Relaxed structures: P63mc AlN(10-10) on C2/c BiVO4(110)

4 cells of AlN(10-10) on 2 of BiVO4(110), with [0001] along [001]; the film is strained by +2.8% and +1.9% in the plane and −1.1% along its normal. The learned potential PET-MAD placed the film on the substrate, for up to three pairs of terminations. DFT then relaxed up to 6 Å on each side of the interface, with the rest of the substrate held and the rest of the film rigid, and the same atoms of each slab alone.

The interface (56 Al, 16 Bi, 56 N, 64 O and 16 V atoms), relaxed in r2SCAN+rVV10:
208
Lattice="5.1104 0 0 0.0016 12.6461 0 0 0 50.4" pbc="T T F"
O 2.999 3.998 6.843
O 0.445 10.321 6.843
Bi 1.324 2.122 7.077
Bi 3.88 8.445 7.077
O 4.467 6.286 7.256
O 1.913 12.609 7.256
O 4.568 1.022 7.719
O 2.014 7.345 7.719
V 3.949 4.812 7.919
V 1.394 11.135 7.919
O 0.271 3.776 8.214
O 2.827 10.099 8.214
O 2.407 2.218 8.928
O 4.963 8.541 8.928
V 3.817 1.169 9.219
V 1.262 7.492 9.219
O 3.133 5.037 9.457
O 0.578 11.36 9.457
O 0.594 6.094 9.986
O 3.15 12.417 9.986
O 5.006 1.76 10.253
Bi 1.328 3.891 10.314
O 2.451 8.083 10.253
Bi 3.884 10.214 10.314
Bi 1.304 0.146 11.564
Bi 3.86 6.469 11.564
O 2.586 2.226 11.679
O 0.032 8.549 11.679
O 4.549 4.168 11.907
O 1.995 10.491 11.907
O 1.994 5.145 12.339
O 4.55 11.468 12.339
V 3.836 2.811 12.696
V 1.282 9.134 12.696
O 0.003 1.681 12.987
O 2.559 8.004 12.987
O 2.558 0.281 13.583
O 0.004 6.604 13.583
V 1.281 5.473 13.874
V 3.837 11.796 13.874
O 3.123 3.14 14.231
O 0.569 9.463 14.231
O 0.568 4.116 14.663
O 3.124 10.439 14.663
O 2.558 6.018 14.907
O 0.004 12.341 14.907
Bi 1.28 1.78 15.038
Bi 3.836 8.103 15.038
Bi 3.835 4.433 16.212
Bi 1.281 10.756 16.212
O 2.557 0.195 16.344
O 0.003 6.518 16.344
O 4.548 2.097 16.587
O 1.993 8.42 16.587
O 1.992 3.074 17.019
O 4.548 9.397 17.019
V 3.834 0.74 17.376
V 1.28 7.063 17.376
O 2.557 5.932 17.667
O 0.003 12.255 17.667
O 0.002 4.533 18.263
O 2.558 10.856 18.263
V 1.279 3.402 18.554
V 3.835 9.725 18.554
O 3.121 1.069 18.911
O 0.567 7.392 18.911
O 0.601 2.06 19.323
O 3.162 8.402 19.415
O 2.547 3.954 19.618
Bi 3.765 5.895 19.591
O 5.089 10.354 19.568
Bi 1.193 12.417 19.616
O 1.932 6.299 20.943
Bi 1.28 8.873 20.917
O 2.419 10.735 21.027
O 0.009 4.272 21.092
O 4.618 0.047 21.235
Bi 3.826 2.436 21.421
V 1.333 5.045 21.914
V 3.838 11.304 21.964
O 4.876 9.985 22.334
O 2.623 4.062 22.495
O 2.046 1.441 22.618
O 2.149 8.078 22.923
O 0.628 5.801 23.243
O 3.256 11.731 23.421
O 4.768 2.418 23.538
V 1.234 1.796 24.022
V 1.287 7.462 24.23
O 4.754 7.799 24.359
Bi 3.856 9.749 24.804
O 1.236 0.443 25.034
Bi 3.849 4.378 24.963
O 1.874 3.098 25.148
O 1.979 6.248 25.319
O 1.801 9.011 25.276
N 4.45 3.096 26.807
Al 1.114 12.546 26.807
Al 1.245 3.018 26.891
N 4.482 6.05 26.922
N 4.44 9.319 26.935
Al 1.24 6.136 26.969
Al 1.229 9.283 26.966
N 4.407 12.458 26.952
Al 3.782 1.4 27.611
N 1.858 10.926 27.639
N 1.856 1.442 27.68
Al 3.805 7.668 27.681
N 1.92 4.556 27.752
N 1.88 7.714 27.782
Al 3.79 10.953 27.752
Al 3.84 4.578 27.853
Al 1.233 1.418 29.483
N 4.412 1.442 29.474
Al 1.243 7.734 29.548
N 4.426 7.726 29.51
Al 1.231 10.92 29.483
N 4.416 10.892 29.544
Al 1.259 4.565 29.551
N 4.449 4.564 29.596
N 1.875 2.985 30.38
Al 3.801 2.972 30.399
N 1.881 6.151 30.391
Al 3.808 6.165 30.402
N 1.864 9.332 30.367
Al 3.8 9.315 30.38
N 1.866 12.489 30.357
Al 3.805 12.497 30.365
Al 1.247 2.997 32.168
N 4.426 2.996 32.176
Al 1.248 6.158 32.168
N 4.427 6.158 32.176
Al 1.248 9.32 32.168
N 4.427 9.32 32.176
Al 1.248 12.481 32.168
N 4.428 12.481 32.176
N 1.871 1.416 33.034
Al 3.802 1.416 33.042
N 1.871 4.578 33.034
Al 3.802 4.577 33.042
N 1.872 7.739 33.034
Al 3.803 7.739 33.042
N 1.872 10.901 33.034
Al 3.803 10.9 33.042
Al 1.247 1.416 34.823
N 4.426 1.416 34.831
Al 1.247 4.577 34.823
N 4.427 4.577 34.831
Al 1.248 7.739 34.823
N 4.427 7.739 34.831
Al 1.248 10.9 34.823
N 4.428 10.9 34.831
N 1.871 2.997 35.689
Al 3.802 2.997 35.697
N 1.871 6.159 35.689
Al 3.802 6.158 35.697
N 1.872 9.32 35.689
Al 3.803 9.32 35.697
N 1.872 12.482 35.689
Al 3.803 12.481 35.697
Al 1.247 2.997 37.478
N 4.426 2.996 37.486
Al 1.248 6.158 37.478
N 4.427 6.158 37.486
Al 1.248 9.32 37.478
N 4.427 9.32 37.486
Al 1.248 12.481 37.478
N 4.428 12.481 37.486
N 1.871 1.416 38.344
N 1.871 4.578 38.344
N 1.872 7.739 38.344
N 1.872 10.901 38.344
Al 3.802 1.416 38.353
Al 3.802 4.577 38.353
Al 3.803 7.739 38.353
Al 3.803 10.9 38.353
Al 1.264 1.416 40.141
N 4.435 1.415 40.149
Al 1.265 4.577 40.141
N 4.436 4.576 40.149
Al 1.265 7.739 40.141
N 4.436 7.738 40.149
Al 1.265 10.9 40.141
N 4.437 10.899 40.149
N 1.877 2.997 40.983
Al 3.79 2.996 40.962
N 1.877 6.159 40.983
Al 3.79 6.157 40.962
N 1.877 9.32 40.983
Al 3.791 9.319 40.962
N 1.878 12.482 40.983
Al 3.791 12.481 40.962
N 4.462 2.997 42.823
N 4.463 6.159 42.823
N 4.463 9.32 42.823
N 4.464 12.482 42.823
Al 1.29 2.996 42.858
Al 1.291 6.157 42.858
Al 1.291 9.319 42.858
Al 1.292 12.48 42.858
Al 3.681 1.417 43.396
Al 3.682 4.578 43.396
Al 3.682 7.74 43.396
Al 3.682 10.901 43.396
N 1.919 1.414 43.562
N 1.919 4.576 43.562
N 1.919 7.737 43.562
N 1.92 10.899 43.562

The strained slab of P63mc AlN(10-10) alone (56 Al and 56 N atoms), relaxed in r2SCAN+rVV10:
112
Lattice="5.1104 0 0 0.0016 12.6461 0 0 0 30.24" pbc="T T F"
N 4.532 3.098 6.813
N 4.533 6.26 6.813
N 4.533 9.421 6.813
N 4.534 12.583 6.813
Al 1.183 3.099 6.981
Al 1.184 6.26 6.98
Al 1.184 9.422 6.98
Al 1.185 12.583 6.98
Al 3.904 1.518 7.515
Al 3.904 4.679 7.515
Al 3.905 7.841 7.515
Al 3.905 11.002 7.515
N 1.965 1.518 7.561
N 1.966 4.679 7.56
N 1.966 7.841 7.561
N 1.967 11.002 7.561
Al 1.294 1.518 9.408
N 4.489 1.518 9.394
Al 1.294 4.679 9.408
N 4.49 4.679 9.394
Al 1.295 7.841 9.408
N 4.49 7.84 9.394
Al 1.295 11.002 9.408
N 4.49 11.002 9.394
N 1.935 3.098 10.23
Al 3.876 3.099 10.233
N 1.936 6.26 10.23
Al 3.877 6.26 10.233
N 1.937 9.422 10.23
Al 3.877 9.421 10.233
N 1.937 12.583 10.23
Al 3.878 12.583 10.233
Al 1.306 3.099 12.027
N 4.486 3.098 12.035
Al 1.307 6.26 12.027
N 4.486 6.26 12.035
Al 1.307 9.421 12.027
N 4.487 9.421 12.035
Al 1.308 12.583 12.027
N 4.487 12.583 12.035
N 1.93 1.518 12.894
Al 3.861 1.518 12.902
N 1.93 4.68 12.894
Al 3.861 4.679 12.902
N 1.931 7.841 12.894
Al 3.862 7.841 12.902
N 1.931 11.003 12.894
Al 3.862 11.002 12.902
Al 1.306 1.518 14.682
N 4.486 1.518 14.69
Al 1.306 4.679 14.682
N 4.486 4.679 14.69
Al 1.307 7.841 14.682
N 4.486 7.841 14.69
Al 1.307 11.002 14.682
N 4.487 11.002 14.69
N 1.93 3.099 15.549
N 1.931 6.26 15.549
N 1.931 9.422 15.549
N 1.931 12.583 15.549
Al 3.861 3.098 15.557
Al 3.862 6.26 15.557
Al 3.862 9.421 15.557
Al 3.862 12.583 15.557
Al 1.306 3.099 17.337
N 4.486 3.098 17.345
Al 1.307 6.26 17.337
N 4.486 6.26 17.345
Al 1.307 9.421 17.337
N 4.487 9.421 17.345
Al 1.308 12.583 17.337
N 4.487 12.583 17.345
N 1.93 1.518 18.204
Al 3.861 1.518 18.212
N 1.93 4.68 18.204
Al 3.861 4.679 18.212
N 1.931 7.841 18.204
Al 3.862 7.841 18.212
N 1.931 11.003 18.204
Al 3.862 11.002 18.212
Al 1.323 1.518 20
N 4.495 1.517 20.009
Al 1.324 4.679 20
N 4.495 4.678 20.009
Al 1.324 7.841 20
N 4.495 7.84 20.009
Al 1.325 11.002 20
N 4.496 11.001 20.009
N 1.936 3.099 20.842
Al 3.849 3.098 20.822
N 1.936 6.26 20.842
Al 3.85 6.259 20.822
N 1.937 9.422 20.842
Al 3.85 9.421 20.822
N 1.937 12.583 20.842
Al 3.85 12.582 20.822
Al 1.349 3.098 22.717
N 4.522 3.099 22.683
Al 1.35 6.259 22.717
N 4.522 6.26 22.683
Al 1.35 9.421 22.717
N 4.522 9.422 22.683
Al 1.351 12.582 22.717
N 4.523 12.584 22.683
Al 3.74 1.518 23.255
Al 3.741 4.68 23.255
Al 3.741 7.841 23.255
Al 3.742 11.003 23.255
N 1.978 1.516 23.422
N 1.978 4.678 23.422
N 1.979 7.839 23.422
N 1.979 11.001 23.422
